Relaxed point defects in Mg3P2O8 (R-3m)

Each is one defect in a periodic cell, named by the atoms that it adds and removes. Nearby atoms may have rearranged, and its site needn't be the most stable one. Unless it was free, the lattice is the bulk crystal's, which may come from another functional.

One O vacancy (Mg24O63P16, charge +2), loosely relaxed in r2SCAN:
103
Lattice="-5.8475 3.376 8.5707 -5.8475 -3.376 -8.5707 0 -6.7521 8.5707" pbc="T T T"
Mg -4.364 -2.59 -6.224
O -5.879 -3.419 -5.329
P -5.87 -3.43 -3.736
O -5.87 -4.895 -3.29
O -7.16 -2.726 -3.306
O -4.606 -2.677 -3.299
Mg -7.282 -1.047 -2.326
Mg -4.447 -5.845 -2.249
Mg -4.378 -0.849 -2.129
O -4.585 -4.123 -1.053
O -5.866 -1.921 -1.068
O -2.918 -1.692 -1.059
O -5.86 -6.745 -1.033
O -7.13 -4.127 -1.038
O -8.746 -1.648 -1.039
P -5.856 -3.389 -0.597
P -2.922 -1.691 0.545
P -5.898 -6.723 0.566
P -8.754 -1.645 0.566
O -5.793 -8.205 0.996
O -4.564 -6.071 0.997
O -7.144 -6.005 1.046
O -5.846 -3.383 1.002
O -2.92 -3.162 0.986
O -8.741 -3.111 1.03
O -4.199 -0.954 0.977
O -1.647 -0.957 0.987
O -10.022 -0.907 1.032
O -7.481 -0.871 0.98
Mg -4.355 -4.173 2.119
Mg -5.824 -1.682 2.115
Mg -4.38 0.819 2.113
Mg -1.488 0.792 2.118
Mg -10.221 -4.228 2.171
Mg -7.302 -4.198 2.164
Mg -7.276 0.823 2.185
Mg -2.864 -6.744 2.346
O -2.903 -5.017 3.241
O -4.204 -2.416 3.225
O -1.659 -2.419 3.23
O -2.934 -0.217 3.225
O -7.103 -7.507 3.26
O -4.56 -7.496 3.279
O -5.823 -5.289 3.261
O -10.02 -2.43 3.267
O -7.467 -2.439 3.266
O -8.728 -0.232 3.276
O -5.825 -0.014 3.264
O -8.73 -5.09 3.362
P -5.839 -6.758 3.704
P -8.741 -1.709 3.713
P -2.931 -1.685 3.683
P -2.889 -5.019 4.834
P -5.83 -0.012 4.861
P -8.746 -5.079 4.962
O -5.846 -6.754 5.316
O -2.91 -6.49 5.272
O -4.144 -4.254 5.265
O -1.621 -4.287 5.28
O -8.748 -1.706 5.314
O -2.935 -1.683 5.284
O -5.828 -1.48 5.316
O -7.102 0.723 5.313
O -4.557 0.721 5.317
O -10.025 -4.341 5.377
O -8.725 -6.532 5.488
O -7.478 -4.371 5.487
Mg -5.66 -4.987 6.243
Mg -0.086 -5.044 6.321
Mg -7.258 -2.482 6.416
Mg -1.489 -2.517 6.399
Mg -8.755 -0.007 6.429
Mg -7.295 2.52 6.429
Mg -4.404 2.461 6.416
Mg -4.371 -2.495 6.454
Mg -2.949 -0.033 6.454
O -4.194 -5.776 7.502
O -1.645 -5.784 7.517
O -2.915 -3.579 7.533
O -5.871 -3.419 7.531
O -10.152 -5.756 7.609
O -8.866 -3.526 7.61
O -7.101 -0.748 7.555
O -4.553 -0.748 7.562
O -5.827 1.458 7.556
P -2.918 -5.051 7.973
P -5.829 -0.012 8.003
P -9.421 -4.691 8.323
P -5.878 -3.416 9.137
O -5.912 -4.906 9.549
O -2.918 -5.064 9.572
O -7.15 -2.686 9.602
O -4.603 -2.694 9.6
O -5.821 -0.017 9.6
O -8.85 -5.021 9.69
Mg -2.941 -3.395 10.734
Mg -7.303 -0.835 10.669
Mg -5.853 1.676 10.669
O -7.088 -4.143 11.846
O -4.548 -4.132 11.834
O -5.83 -1.926 11.838
P -5.816 -3.394 12.283
O -5.821 -3.389 13.884

One O vacancy (Mg24O63P16, charge +1, atomic moments summing to 0.7 μB), relaxed in r2SCAN:
103
Lattice="-5.8475 3.376 8.5707 -5.8475 -3.376 -8.5707 0 -6.7521 8.5707" pbc="T T T"
Mg -4.37 -2.561 -6.303
O -5.857 -3.418 -5.328
P -5.847 -3.437 -3.736
O -5.846 -4.898 -3.28
O -7.143 -2.738 -3.307
O -4.592 -2.677 -3.287
Mg -7.281 -1.048 -2.338
Mg -4.416 -5.873 -2.2
Mg -10.232 -0.856 -2.118
Mg -4.373 -0.852 -2.128
O -5.861 -1.918 -1.07
O -5.888 -6.73 -1.019
O -7.126 -4.117 -1.039
O -4.581 -4.114 -1.045
O -8.734 -1.665 -1.047
O -2.915 -1.694 -1.048
P -5.853 -3.383 -0.589
P -5.875 -6.737 0.594
P -8.75 -1.658 0.559
P -2.922 -1.691 0.556
O -5.85 -3.365 1.008
O -2.921 -3.16 1.002
O -8.742 -3.124 1.022
O -4.198 -0.954 0.99
O -1.65 -0.956 1.003
O -10.022 -0.931 1.019
O -7.476 -0.891 0.976
O -5.909 -8.207 1.079
O -7.147 -6.003 1.053
O -4.619 -5.973 1.079
Mg -7.3 -4.216 2.149
Mg -4.372 -4.186 2.138
Mg -5.841 -1.679 2.123
Mg -7.304 0.839 2.138
Mg -4.391 0.831 2.123
Mg -1.485 0.814 2.138
Mg -10.217 -4.23 2.174
Mg -2.892 -6.753 2.267
O -2.893 -5.037 3.242
O -4.205 -2.414 3.235
O -1.659 -2.419 3.238
O -2.937 -0.217 3.235
O -7.125 -7.494 3.307
O -4.574 -7.488 3.288
O -5.844 -5.276 3.307
O -8.733 -5.087 3.333
O -10.024 -2.431 3.258
O -7.475 -2.436 3.256
O -8.744 -0.233 3.261
O -5.844 -0.003 3.262
P -5.848 -6.753 3.721
P -8.749 -1.705 3.709
P -2.93 -1.685 3.692
P -2.872 -5.036 4.835
P -8.736 -5.086 4.936
P -5.841 -0.005 4.861
O -5.836 -6.76 5.337
O -2.903 -6.503 5.283
O -10.015 -4.348 5.349
O -4.126 -4.263 5.264
O -1.606 -4.306 5.291
O -8.751 -1.704 5.307
O -2.931 -1.685 5.293
O -5.842 -1.474 5.319
O -7.114 0.729 5.317
O -4.57 0.73 5.32
O -8.703 -6.542 5.443
O -7.458 -4.386 5.443
Mg -5.658 -4.988 6.232
Mg -0.047 -5.057 6.37
Mg -4.377 -2.496 6.449
Mg -1.479 -2.523 6.413
Mg -8.754 -0.012 6.428
Mg -2.952 -0.027 6.449
Mg -7.291 2.521 6.429
Mg -7.299 -2.528 6.453
O -10.09 -5.819 7.541
O -4.194 -5.783 7.5
O -1.652 -5.794 7.526
O -2.922 -3.588 7.532
O -8.778 -3.546 7.542
O -5.85 -3.422 7.524
O -7.103 -0.746 7.555
O -4.557 -0.746 7.556
O -5.83 1.459 7.555
P -2.921 -5.057 7.981
P -5.832 -0.01 8.002
P -9.535 -4.624 8.305
P -5.864 -3.412 9.129
O -5.892 -4.899 9.546
O -2.935 -5.069 9.578
O -7.13 -2.674 9.59
O -4.591 -2.686 9.593
O -5.822 -0.016 9.6
O -8.815 -5.04 9.654
Mg -2.924 -3.388 10.72
Mg -7.3 -0.847 10.669
Mg -5.842 1.68 10.669
O -7.094 -4.129 11.831
O -4.553 -4.126 11.826
O -5.831 -1.92 11.829
P -5.822 -3.389 12.279
O -5.825 -3.387 13.878

One P vacancy (Mg24O64P15, charge -5), loosely relaxed in r2SCAN:
103
Lattice="-5.8475 3.376 8.5707 -5.8475 -3.376 -8.5707 0 -6.7521 8.5707" pbc="T T T"
O -5.848 -3.2 -5.289
Mg -5.848 -5.007 -4.779
P -5.847 -1.688 -4.289
O -7.082 -2.269 -3.285
O -4.613 -2.27 -3.284
O -5.847 -5.588 -3.081
Mg -8.536 -3.217 -2.457
Mg -3.159 -3.217 -2.457
Mg -5.848 -8.305 -2.199
Mg -10.235 -0.827 -2.079
Mg -1.46 -0.827 -2.079
Mg -7.301 -5.898 -1.994
Mg -4.394 -5.898 -1.994
O -7.126 -4.026 -1.162
O -4.569 -4.026 -1.162
O -8.725 -1.698 -1.061
O -2.97 -1.698 -1.061
O -5.847 -1.802 -1.023
O -5.848 -6.767 -0.846
P -5.847 -3.289 -0.727
P -8.719 -1.705 0.533
P -2.976 -1.705 0.533
P -5.847 -6.837 0.725
O -5.848 -3.361 0.843
O -9.939 -0.94 0.946
O -1.756 -0.94 0.947
O -5.848 -8.325 1.019
O -8.738 -3.179 0.99
O -2.957 -3.18 0.991
O -7.435 -1.004 1.028
O -4.26 -1.004 1.028
O -7.128 -6.102 1.157
O -4.567 -6.101 1.158
Mg -7.301 -4.231 1.992
Mg -4.394 -4.231 1.992
Mg -10.28 0.68 2.064
Mg -1.415 0.68 2.064
Mg -5.847 -1.825 2.198
Mg -8.537 -6.91 2.453
Mg -3.158 -6.91 2.454
O -5.848 -4.539 3.08
O -5.847 -0.018 3.241
O -7.087 -7.856 3.282
O -4.608 -7.856 3.281
O -8.789 -5.075 3.251
O -2.906 -5.075 3.25
O -9.982 -2.439 3.26
O -7.489 -2.411 3.261
O -4.206 -2.41 3.261
O -1.713 -2.439 3.26
O -8.74 -0.226 3.276
O -2.954 -0.225 3.276
P -8.731 -1.689 3.725
P -2.964 -1.689 3.725
P -8.811 -5.063 4.844
Mg -5.847 -5.126 4.776
P -2.884 -5.064 4.844
P -5.848 0.004 4.847
O -5.848 -6.935 5.288
O -8.803 -6.527 5.294
O -2.892 -6.527 5.293
O -10.053 -4.343 5.308
O -7.559 -4.314 5.309
O -4.136 -4.314 5.309
O -1.642 -4.343 5.308
O -8.754 -1.677 5.318
O -2.941 -1.677 5.318
O -5.847 -1.464 5.299
O -7.114 0.751 5.284
O -4.581 0.752 5.284
Mg -7.265 -7.431 6.507
Mg -4.43 -7.432 6.506
Mg -7.312 -2.541 6.512
Mg -4.383 -2.541 6.512
O -10.107 -5.748 7.541
O -1.588 -5.748 7.541
O -7.121 -0.713 7.513
O -4.573 -0.712 7.513
O -5.847 1.481 7.523
O -7.603 -5.812 7.623
O -4.093 -5.812 7.622
O -8.804 -3.573 7.578
O -2.891 -3.573 7.578
O -5.847 -3.33 7.584
P -8.823 -5.048 8.036
P -2.872 -5.048 8.036
P -5.847 0.001 7.994
P -5.848 -3.378 9.145
O -8.818 -5.055 9.63
O -2.877 -5.055 9.629
O -5.848 -4.858 9.616
O -7.121 -2.664 9.626
O -4.574 -2.664 9.627
O -5.847 -0.046 9.556
Mg -7.309 -5.926 10.648
Mg -4.386 -5.926 10.648
Mg -7.312 -0.835 10.627
Mg -4.383 -0.836 10.627
O -5.847 -1.913 11.84
O -7.114 -4.128 11.856
O -4.581 -4.128 11.856
P -5.847 -3.381 12.291
O -5.847 -3.359 13.897

One P vacancy (Mg24O64P15, charge -4, atomic moments summing to 0.9 μB), loosely relaxed in r2SCAN:
103
Lattice="-5.8475 3.376 8.5707 -5.8475 -3.376 -8.5707 0 -6.7521 8.5707" pbc="T T T"
O -5.847 -3.175 -5.287
Mg -5.848 -5.012 -4.798
P -5.847 -1.69 -4.285
O -7.082 -2.27 -3.316
O -4.611 -2.271 -3.316
O -5.847 -5.566 -3.088
Mg -8.601 -3.241 -2.408
Mg -3.093 -3.241 -2.407
Mg -5.848 -8.311 -2.199
Mg -10.241 -0.821 -2.074
Mg -1.454 -0.821 -2.074
Mg -7.304 -5.902 -2.013
Mg -4.391 -5.902 -2.013
O -7.126 -4.017 -1.183
O -4.568 -4.017 -1.183
O -5.847 -1.812 -1.06
O -8.719 -1.697 -1.068
O -2.976 -1.697 -1.068
O -5.847 -6.764 -0.838
P -5.847 -3.295 -0.729
P -8.715 -1.714 0.529
P -2.981 -1.714 0.529
P -5.848 -6.833 0.727
O -5.848 -3.364 0.836
O -9.941 -0.956 0.936
O -1.754 -0.956 0.936
O -8.731 -3.188 0.982
O -2.964 -3.188 0.982
O -7.431 -1.007 1.017
O -4.264 -1.007 1.017
O -5.848 -8.316 1.057
O -7.127 -6.111 1.18
O -4.568 -6.111 1.18
Mg -7.304 -4.226 2.011
Mg -4.391 -4.226 2.011
Mg -10.27 0.649 2.035
Mg -1.425 0.649 2.035
Mg -5.848 -1.817 2.197
Mg -8.602 -6.887 2.405
Mg -3.093 -6.887 2.405
O -5.848 -4.564 3.086
O -5.847 -0.017 3.241
O -7.083 -7.855 3.313
O -4.611 -7.855 3.313
O -8.791 -5.078 3.255
O -2.904 -5.078 3.255
O -9.981 -2.436 3.254
O -7.488 -2.405 3.255
O -4.207 -2.405 3.255
O -1.714 -2.436 3.254
O -8.751 -0.22 3.27
O -2.944 -0.22 3.27
P -8.73 -1.687 3.721
P -2.965 -1.687 3.721
P -8.811 -5.066 4.847
Mg -5.848 -5.12 4.795
P -2.884 -5.066 4.847
P -5.848 0.003 4.845
O -5.847 -6.959 5.285
O -8.792 -6.533 5.299
O -2.904 -6.533 5.298
O -10.054 -4.348 5.313
O -7.561 -4.317 5.315
O -4.134 -4.317 5.315
O -1.641 -4.348 5.314
O -8.752 -1.675 5.314
O -2.943 -1.674 5.314
O -5.848 -1.463 5.299
O -7.116 0.753 5.281
O -4.58 0.753 5.281
Mg -7.274 -7.401 6.536
Mg -4.42 -7.402 6.536
Mg -7.309 -2.544 6.513
Mg -4.386 -2.543 6.513
O -7.126 -0.706 7.506
O -4.568 -0.706 7.506
O -5.847 1.484 7.521
O -7.601 -5.796 7.633
O -4.094 -5.796 7.633
O -10.111 -5.745 7.551
O -1.584 -5.745 7.551
O -8.811 -3.565 7.586
O -2.884 -3.565 7.586
O -5.847 -3.328 7.589
P -8.828 -5.038 8.04
P -2.867 -5.038 8.04
P -5.847 0.005 7.99
P -5.848 -3.381 9.149
O -8.824 -5.055 9.637
O -2.871 -5.056 9.637
O -5.848 -4.86 9.618
O -7.126 -2.671 9.633
O -4.569 -2.671 9.633
O -5.847 -0.048 9.55
Mg -7.302 -5.931 10.643
Mg -4.393 -5.931 10.643
Mg -7.309 -0.833 10.626
Mg -4.386 -0.833 10.626
O -5.847 -1.913 11.84
O -7.116 -4.13 11.858
O -4.579 -4.129 11.858
P -5.847 -3.38 12.294
O -5.848 -3.359 13.898

One interstitial O atom (Mg24O65P16, charge -2), loosely relaxed in r2SCAN:
105
Lattice="-5.8475 3.376 8.5707 -5.8475 -3.376 -8.5707 0 -6.7521 8.5707" pbc="T T T"
Mg -5.814 -5.06 -6.294
Mg -4.362 -2.528 -6.262
O -5.906 -3.344 -5.284
P -5.921 -3.335 -3.678
O -7.212 -2.594 -3.252
O -5.948 -4.789 -3.238
O -4.689 -2.576 -3.244
Mg -10.218 -0.849 -2.15
Mg -4.266 -5.827 -1.511
Mg -2.919 -3.521 -1.26
O -5.971 -6.806 -1.081
O -2.922 -1.516 -1.096
O -7.294 -4.04 -0.984
O -4.83 -3.971 -0.988
O -5.995 -1.795 -0.981
O -8.772 -1.676 -0.896
P -6.073 -3.249 -0.539
O -2.925 -5.062 0.027
P -6.073 -6.853 0.521
P -2.922 -1.404 0.503
P -8.772 -1.672 0.703
O -2.918 -2.869 0.894
O -5.989 -8.307 0.961
O -7.298 -6.066 0.961
O -4.833 -6.123 0.963
O -4.221 -0.761 0.956
O -1.625 -0.758 0.956
O -5.972 -3.298 1.062
O -8.772 -3.133 1.179
O -10.037 -0.941 1.177
O -7.508 -0.94 1.178
Mg -4.278 -4.262 1.581
Mg -10.225 -4.168 2.298
Mg -7.319 -4.165 2.296
Mg -5.883 -1.684 2.277
Mg -7.338 0.847 2.312
O -2.925 -5.064 3
O -7.185 -7.497 3.22
O -4.655 -7.501 3.201
O -5.92 -5.298 3.201
O -4.188 -2.377 3.153
O -1.659 -2.375 3.155
O -2.925 -0.175 3.202
O -8.771 -5.08 3.319
O -5.793 0.031 3.289
O -10.036 -2.397 3.458
O -7.51 -2.396 3.458
O -8.773 -0.209 3.463
P -5.898 -6.754 3.648
P -2.924 -1.66 3.621
P -8.773 -1.667 3.977
P -2.924 -5.064 4.609
P -8.772 -5.093 4.921
P -5.776 0.038 4.894
O -2.925 -6.524 5.108
O -4.189 -4.334 5.109
O -1.66 -4.333 5.108
O -2.925 -1.668 5.22
O -5.89 -6.752 5.251
O -8.771 -6.58 5.34
O -5.747 -1.417 5.332
O -7.011 0.793 5.332
O -4.487 0.78 5.321
O -10.043 -4.389 5.372
O -7.503 -4.386 5.374
O -8.773 -1.677 5.581
Mg -4.361 -7.583 6.241
Mg -5.833 -5.052 6.298
Mg -4.383 -2.56 6.264
Mg -1.465 -2.557 6.262
Mg -7.328 -7.599 6.417
Mg -2.924 0.017 6.405
Mg -7.429 -2.463 7.037
O -4.189 -5.786 7.382
O -1.659 -5.785 7.381
O -2.925 -3.593 7.378
O -5.726 -3.432 7.492
O -10.068 -5.965 7.596
O -7.474 -5.963 7.595
O -8.773 -3.86 7.622
O -4.397 -0.666 7.589
O -6.861 -0.613 7.584
O -5.705 1.571 7.591
P -2.924 -5.054 7.853
P -8.771 -5.309 8.047
P -5.623 0.118 8.033
P -5.628 -3.478 9.094
O -2.925 -5.05 9.455
O -5.708 -4.933 9.533
O -6.869 -2.752 9.538
O -4.404 -2.689 9.534
O -8.772 -5.197 9.646
O -5.724 0.075 9.635
Mg -8.776 -3.207 9.988
Mg -7.415 -0.892 10.158
Mg -4.371 -5.88 10.698
Mg -1.479 -5.879 10.698
Mg -2.925 -3.37 10.711
O -7.039 -4.13 11.778
O -4.509 -4.123 11.794
O -5.775 -1.926 11.775
P -5.796 -3.382 12.222
O -5.804 -3.378 13.825
Mg -7.336 -4.207 14.809
Mg -5.865 -1.673 14.862

One interstitial O atom (Mg24O65P16, charge -1, atomic moments summing to 0.9 μB), loosely relaxed in r2SCAN:
105
Lattice="-5.8475 3.376 8.5707 -5.8475 -3.376 -8.5707 0 -6.7521 8.5707" pbc="T T T"
Mg -5.846 -5.03 -6.438
O -5.89 -3.362 -5.339
P -5.903 -3.359 -3.736
O -5.924 -4.836 -3.288
O -7.193 -2.632 -3.29
O -4.672 -2.619 -3.307
Mg -4.425 -5.887 -2.251
Mg -4.358 -0.949 -2.27
O -5.906 -6.761 -1.067
O -4.744 -4.167 -1.022
O -7.229 -4.091 -1.028
O -5.894 -1.907 -1.034
O -8.772 -1.664 -1.023
O -2.926 -1.622 -1.02
Mg -2.92 -3.721 -0.75
P -5.965 -3.365 -0.575
P -5.993 -6.779 0.531
P -8.773 -1.65 0.579
P -2.929 -1.419 0.557
O -2.903 -5.144 0.665
O -5.944 -8.247 0.974
O -7.259 -6.026 0.966
O -5.889 -3.349 1.022
O -8.773 -3.114 1.045
O -2.934 -2.868 1.026
O -10.047 -0.915 1.02
O -7.498 -0.915 1.02
O -4.229 -0.759 0.995
O -1.627 -0.764 0.996
O -4.801 -6.04 1.066
Mg -8.772 -6.729 2.122
Mg -4.359 -4.251 2.083
Mg -5.852 -1.653 2.133
Mg -7.315 -9.226 2.151
Mg -4.389 -9.249 2.154
Mg -10.226 -4.187 2.172
Mg -7.32 -4.187 2.171
O -7.132 -7.458 3.234
O -4.586 -7.463 3.22
O -4.201 -2.422 3.207
O -1.651 -2.423 3.204
O -8.772 -0.173 3.249
O -2.924 -0.225 3.225
O -5.807 0.015 3.231
O -5.875 -5.255 3.256
O -8.773 -5.05 3.253
O -2.926 -5.064 3.271
O -10.047 -2.373 3.267
O -7.498 -2.374 3.267
P -5.851 -6.729 3.68
P -2.925 -1.696 3.664
P -8.772 -1.631 3.742
P -8.773 -5.057 4.849
P -2.925 -5.079 4.845
P -5.794 0.017 4.835
O -5.849 -6.753 5.28
O -2.925 -6.552 5.281
O -8.772 -6.529 5.293
O -10.055 -4.336 5.286
O -7.489 -4.337 5.286
O -4.199 -4.34 5.292
O -1.651 -4.34 5.292
O -8.772 -1.684 5.313
O -2.924 -1.698 5.259
O -5.772 -1.46 5.281
O -4.503 0.744 5.28
O -7.024 0.758 5.263
Mg -7.271 -2.513 6.317
Mg -7.338 2.428 6.303
Mg -7.313 -7.586 6.406
Mg -5.822 -5.088 6.418
Mg -0.027 -5.087 6.419
Mg -4.36 -2.541 6.377
Mg -1.488 -2.542 6.379
Mg -2.923 0.017 6.379
O -10.048 -5.805 7.523
O -7.495 -5.805 7.523
O -4.186 -5.809 7.495
O -1.662 -5.809 7.496
O -8.771 -3.618 7.46
O -2.924 -3.604 7.486
O -5.789 -3.386 7.502
O -6.946 -0.79 7.541
O -4.463 -0.714 7.543
O -5.799 1.47 7.536
P -8.772 -5.062 7.954
P -2.924 -5.069 7.951
P -5.727 0.012 7.993
P -5.701 -3.406 9.098
O -5.751 -4.874 9.543
O -4.438 -2.651 9.535
O -8.772 -5.038 9.557
O -2.924 -5.044 9.556
O -6.894 -2.671 9.636
O -5.809 0.026 9.59
Mg -8.776 -3.28 10.531
Mg -7.343 -0.876 10.648
Mg -7.308 -5.872 10.725
Mg -4.381 -5.849 10.725
O -7.111 -4.087 11.79
O -4.565 -4.081 11.805
O -5.824 -1.878 11.824
P -5.847 -3.352 12.25
O -5.848 -3.376 13.851
Mg -4.383 -4.21 14.975

One interstitial Mg atom (Mg25O64P16, charge +2), loosely relaxed in r2SCAN:
105
Lattice="-5.8475 3.376 8.5707 -5.8475 -3.376 -8.5707 0 -6.7521 8.5707" pbc="T T T"
O -5.856 -3.361 -5.347
P -5.872 -3.351 -3.748
O -5.871 -4.822 -3.299
O -7.133 -2.623 -3.276
O -4.598 -2.618 -3.299
Mg -8.772 -3.357 -2.162
Mg -5.846 -8.436 -2.109
Mg -7.318 -5.891 -2.111
O -8.772 -1.674 -1.063
O -5.786 -6.702 -1.036
O -4.486 -4.153 -1.045
O -7.061 -4.122 -1.034
O -5.797 -1.937 -1.034
O -2.925 -1.75 -1.04
P -5.797 -3.395 -0.577
Mg -2.921 -5.05 -0.008
P -8.772 -1.675 0.532
P -5.796 -6.709 0.559
P -2.925 -1.737 0.556
O -5.797 -8.167 1.015
O -7.059 -5.981 1.016
O -4.484 -5.951 1.027
O -5.785 -3.401 1.019
O -2.925 -3.252 1.023
O -8.772 -3.149 0.975
O -4.187 -1.007 1.012
O -1.663 -1.007 1.013
O -10.047 -0.939 0.976
O -7.497 -0.939 0.977
Mg -7.316 -9.267 2.143
Mg -8.772 -6.747 2.149
Mg -7.319 -4.212 2.09
Mg -5.847 -1.667 2.089
Mg -2.926 -6.819 2.401
Mg -4.454 -4.171 2.399
Mg -1.393 -4.171 2.405
O -8.772 -5.057 3.227
O -10.051 -2.413 3.202
O -7.493 -2.415 3.202
O -8.772 -0.198 3.204
O -5.84 0.016 3.224
O -7.132 -7.481 3.258
O -4.597 -7.487 3.28
O -5.869 -5.282 3.281
O -2.924 -5.053 3.327
O -4.196 -2.387 3.277
O -1.653 -2.386 3.277
O -2.925 -0.193 3.254
P -8.771 -1.676 3.623
P -5.871 -6.753 3.73
P -2.925 -1.649 3.727
P -8.773 -5.074 4.825
P -5.826 0.025 4.822
P -2.926 -5.052 4.929
O -8.773 -1.676 5.225
O -5.855 -6.744 5.328
O -8.773 -6.532 5.295
O -2.925 -6.529 5.348
O -10.045 -4.338 5.275
O -7.499 -4.34 5.274
O -4.205 -4.313 5.349
O -1.646 -4.313 5.347
O -2.925 -1.668 5.325
O -5.826 -1.445 5.271
O -7.099 0.76 5.271
O -4.564 0.752 5.295
Mg -8.77 0.091 6.149
Mg -10.301 -2.554 6.16
Mg -7.244 -2.557 6.154
Mg -7.318 -7.588 6.406
Mg -4.396 -7.578 6.466
Mg -1.454 -7.576 6.466
Mg -5.85 -5.061 6.463
Mg -4.378 -2.515 6.46
O -10.034 -5.719 7.539
O -7.51 -5.719 7.539
O -8.771 -3.475 7.528
O -5.911 -3.326 7.533
O -7.212 -0.775 7.525
O -4.638 -0.745 7.537
O -5.899 1.441 7.537
O -4.2 -5.787 7.576
O -1.648 -5.786 7.575
O -2.924 -3.578 7.574
P -2.924 -5.05 8.019
P -8.772 -4.99 7.996
P -5.901 -0.018 7.994
P -5.899 -3.333 9.129
O -8.771 -4.978 9.592
O -2.924 -5.049 9.614
O -5.9 -4.791 9.585
O -7.21 -2.575 9.597
O -4.637 -2.605 9.587
O -5.912 -0.025 9.589
Mg -10.243 -5.901 10.661
Mg -7.301 -5.901 10.661
Mg -4.38 -5.891 10.711
Mg -4.377 -0.836 10.658
Mg -5.849 1.709 10.659
O -7.099 -4.109 11.85
O -4.564 -4.106 11.828
O -5.825 -1.907 11.851
P -5.825 -3.377 12.3
O -5.842 -3.367 13.899
Mg -4.38 -4.212 14.976

One interstitial P atom (Mg24O64P17, charge +5), loosely relaxed in r2SCAN:
105
Lattice="-5.8475 3.376 8.5707 -5.8475 -3.376 -8.5707 0 -6.7521 8.5707" pbc="T T T"
Mg -5.855 -5.068 -6.385
Mg -7.316 -2.54 -6.387
O -5.707 -3.296 -5.334
P -2.927 -1.689 -4.278
P -5.745 -3.317 -3.777
O -5.67 -4.722 -3.259
O -6.922 -2.548 -3.26
O -4.212 -2.434 -3.283
Mg -8.781 -3.401 -2.051
Mg -7.339 -5.892 -2.033
Mg -4.437 -0.815 -1.755
Mg -2.925 -3.441 -1.742
Mg -1.407 -0.812 -1.743
O -5.856 -6.748 -1.046
O -7.13 -4.109 -1.014
O -4.6 -4.117 -0.981
O -5.861 -1.92 -0.981
O -8.771 -1.697 -1.046
O -2.924 -1.689 -0.852
P -5.87 -3.386 -0.529
P -5.867 -6.741 0.553
P -8.77 -1.713 0.554
P -2.923 -1.688 0.732
O -5.863 -8.207 1.005
O -7.127 -6.014 1.033
O -4.597 -6.011 1.005
O -8.769 -3.166 1.037
O -10.037 -0.977 1.007
O -7.503 -0.976 1.006
O -5.856 -3.379 1.07
O -2.923 -3.17 1.138
O -4.205 -0.949 1.142
O -1.64 -0.948 1.14
Mg -7.329 -4.235 2.076
Mg -4.382 -4.211 2.182
Mg -1.463 -4.211 2.186
Mg -5.837 -1.689 2.187
Mg -4.379 0.836 2.189
O -2.924 -5.225 3.238
O -8.772 -5.064 3.192
O -5.986 0.079 3.241
O -4.222 -7.689 3.306
O -6.93 -7.573 3.279
O -5.677 -5.403 3.279
O -10.023 -2.212 3.284
O -7.517 -2.212 3.284
O -8.771 0.197 3.306
O -4.204 -2.43 3.371
O -1.639 -2.429 3.369
O -2.921 -0.208 3.372
P -5.748 -6.809 3.797
P -2.921 -1.69 3.803
P -8.77 -1.574 3.802
P -2.924 -5.179 4.794
P -8.772 -5.066 4.792
P -5.956 0.061 4.801
O -8.772 -6.547 5.223
O -10.054 -4.325 5.225
O -7.49 -4.324 5.224
O -2.921 -6.955 5.284
O -4.18 -4.546 5.313
O -1.671 -4.542 5.313
O -6.02 -1.349 5.317
O -4.767 0.821 5.316
O -7.46 0.932 5.283
O -5.71 -6.831 5.354
O -2.922 -1.69 5.403
O -8.771 -1.529 5.359
Mg -10.226 -7.59 6.408
Mg -7.314 -7.59 6.412
Mg -11.686 -5.06 6.409
Mg -5.857 -5.064 6.413
Mg -10.233 -2.543 6.408
Mg -7.311 -2.543 6.409
Mg -4.369 -2.513 6.519
O -10.055 -5.805 7.455
O -7.489 -5.805 7.454
O -8.772 -3.583 7.455
O -5.84 -3.373 7.526
O -4.192 -5.78 7.589
O -1.659 -5.775 7.589
O -2.93 -3.587 7.558
O -7.098 -0.742 7.592
O -4.568 -0.74 7.562
O -5.831 1.453 7.592
P -8.772 -5.065 7.863
P -2.927 -5.041 8.041
P -5.827 -0.013 8.043
P -5.826 -3.366 9.125
O -8.77 -5.065 9.446
O -2.925 -5.056 9.641
O -5.831 -4.832 9.577
O -7.097 -2.637 9.579
O -4.567 -2.64 9.609
O -5.84 -0.005 9.643
Mg -10.285 -5.94 10.344
Mg -7.255 -5.941 10.346
Mg -8.771 -3.315 10.342
Mg -2.92 -3.352 10.645
Mg -4.36 -0.86 10.636
O -7.479 -4.318 11.882
O -4.769 -4.202 11.855
O -6.023 -2.029 11.855
P -5.947 -3.434 12.373
O -5.988 -3.457 13.93
